Relaxed structures: Fm-3m Cu(110) on R-3m RbTmO2(10-14)

3 cells of Cu(110) on 1 of RbTmO2(10-14), with [001] along [1-210]; the film is strained by −0.1% and −4.7% in the plane and +3.2% along its normal. The learned potential PET-MAD placed the film on the substrate, for up to three pairs of terminations. DFT then relaxed up to 6 Å on each side of the interface, with the rest of the substrate held and the rest of the film rigid, and the same atoms of each slab alone.

The interface (30 Cu, 16 O, 8 Rb and 8 Tm atoms), relaxed in r2SCAN+rVV10:
62
Lattice="3.4033 0 0 0 7.5617 0 0 0 46.08" pbc="T T F"
Rb 1.709 4.292 7.053
O 3.4 6.624 7.367
Tm 1.7 0.462 7.643
O 3.402 2.032 7.751
O 1.701 0.632 9.827
Tm 3.403 2.183 10.035
Rb 0.003 5.848 10.036
O 1.701 3.636 10.323
O 0 2.214 12.389
Tm 1.702 3.684 12.644
Rb 1.702 7.465 12.644
O 0 5.154 12.9
O 1.702 3.746 14.907
Rb 0 1.435 15.162
Tm 0 5.216 15.162
O 1.702 6.686 15.418
O 0 5.277 17.425
Rb 1.702 2.967 17.681
Tm 1.702 6.748 17.681
O 0 0.656 17.936
O 1.702 6.809 19.943
Tm 0 0.718 20.199
Rb 0 4.498 20.199
O 1.702 2.188 20.454
O 0 0.796 22.455
Tm 1.702 2.239 22.713
Rb 1.702 6.059 22.737
O 0 3.718 22.983
O 1.702 2.345 24.98
Tm 0 3.797 25.182
Rb 0.001 0.057 25.278
O 1.702 5.217 25.388
Cu 1.702 2.464 27.384
Cu 1.702 5.136 27.368
Cu 1.702 0.027 27.808
Cu 0.001 3.797 28.626
Cu 0.001 1.331 28.806
Cu 0.001 6.288 28.821
Cu 1.702 2.571 30.045
Cu 1.702 5.043 30.016
Cu 1.702 0.028 30.196
Cu 0.001 1.312 31.405
Cu 0.001 3.812 31.352
Cu 0.001 6.31 31.408
Cu 1.702 0.03 32.72
Cu 1.702 2.563 32.692
Cu 1.702 5.064 32.683
Cu 0.001 1.292 34.017
Cu 0.001 3.813 34.017
Cu 0.001 6.333 34.017
Cu 1.702 0.032 35.293
Cu 1.702 2.553 35.293
Cu 1.702 5.073 35.293
Cu 0 1.294 36.572
Cu 0 3.814 36.572
Cu 0 6.335 36.572
Cu 1.701 0.031 37.888
Cu 1.701 2.552 37.888
Cu 1.701 5.072 37.888
Cu 3.402 1.291 39.092
Cu 3.402 3.811 39.092
Cu 3.402 6.332 39.092

The slab of R-3m RbTmO2(10-14) alone (16 O, 8 Rb and 8 Tm atoms), relaxed in r2SCAN+rVV10:
32
Lattice="3.4033 0 0 0 7.5617 0 0 0 32" pbc="T T F"
Rb 1.709 4.292 6.627
O 3.4 6.624 6.942
Tm 1.7 0.462 7.217
O 3.402 2.032 7.325
O 1.701 0.632 9.402
Tm 3.403 2.183 9.609
Rb 0.003 5.848 9.61
O 1.701 3.636 9.897
O 0 2.214 11.963
Tm 1.702 3.684 12.219
Rb 1.702 7.465 12.219
O 0 5.154 12.475
O 1.702 3.746 14.481
Rb 0 1.435 14.737
Tm 0 5.216 14.737
O 1.702 6.686 14.992
O 0 5.277 16.999
Rb 1.702 2.967 17.255
Tm 1.702 6.748 17.255
O 0 0.656 17.511
O 1.702 6.809 19.517
Tm 0 0.718 19.773
Rb 0 4.498 19.773
O 1.702 2.188 20.029
O 0 0.787 22.044
Tm 1.702 2.212 22.299
Rb 1.702 6.106 22.302
O 0 3.724 22.515
O 1.702 2.36 24.544
Tm 0 3.884 24.633
O 1.702 5.243 24.915
Rb 0 0.086 25.175

The strained slab of Fm-3m Cu(110) alone (30 Cu atoms), relaxed in r2SCAN+rVV10:
30
Lattice="3.4033 0 0 0 7.5617 0 0 0 25.6" pbc="T T F"
Cu 1.704 0.042 7.006
Cu 1.704 2.562 7.006
Cu 1.704 5.083 7.006
Cu 0.002 1.302 8.212
Cu 0.002 3.823 8.212
Cu 0.002 6.344 8.212
Cu 1.704 0.042 9.535
Cu 1.704 2.563 9.535
Cu 1.704 5.084 9.535
Cu 0.002 1.302 10.826
Cu 0.002 3.823 10.826
Cu 0.002 6.344 10.826
Cu 1.704 0.042 12.136
Cu 1.704 2.563 12.136
Cu 1.704 5.083 12.136
Cu 0.002 1.302 13.441
Cu 0.002 3.823 13.441
Cu 0.002 6.344 13.441
Cu 1.704 0.042 14.718
Cu 1.704 2.563 14.718
Cu 1.704 5.084 14.718
Cu 0.002 1.304 15.997
Cu 0.002 3.824 15.997
Cu 0.002 6.345 15.997
Cu 1.702 0.041 17.312
Cu 1.702 2.562 17.312
Cu 1.702 5.082 17.312
Cu 0 1.301 18.516
Cu 0 3.821 18.516
Cu 0 6.342 18.516
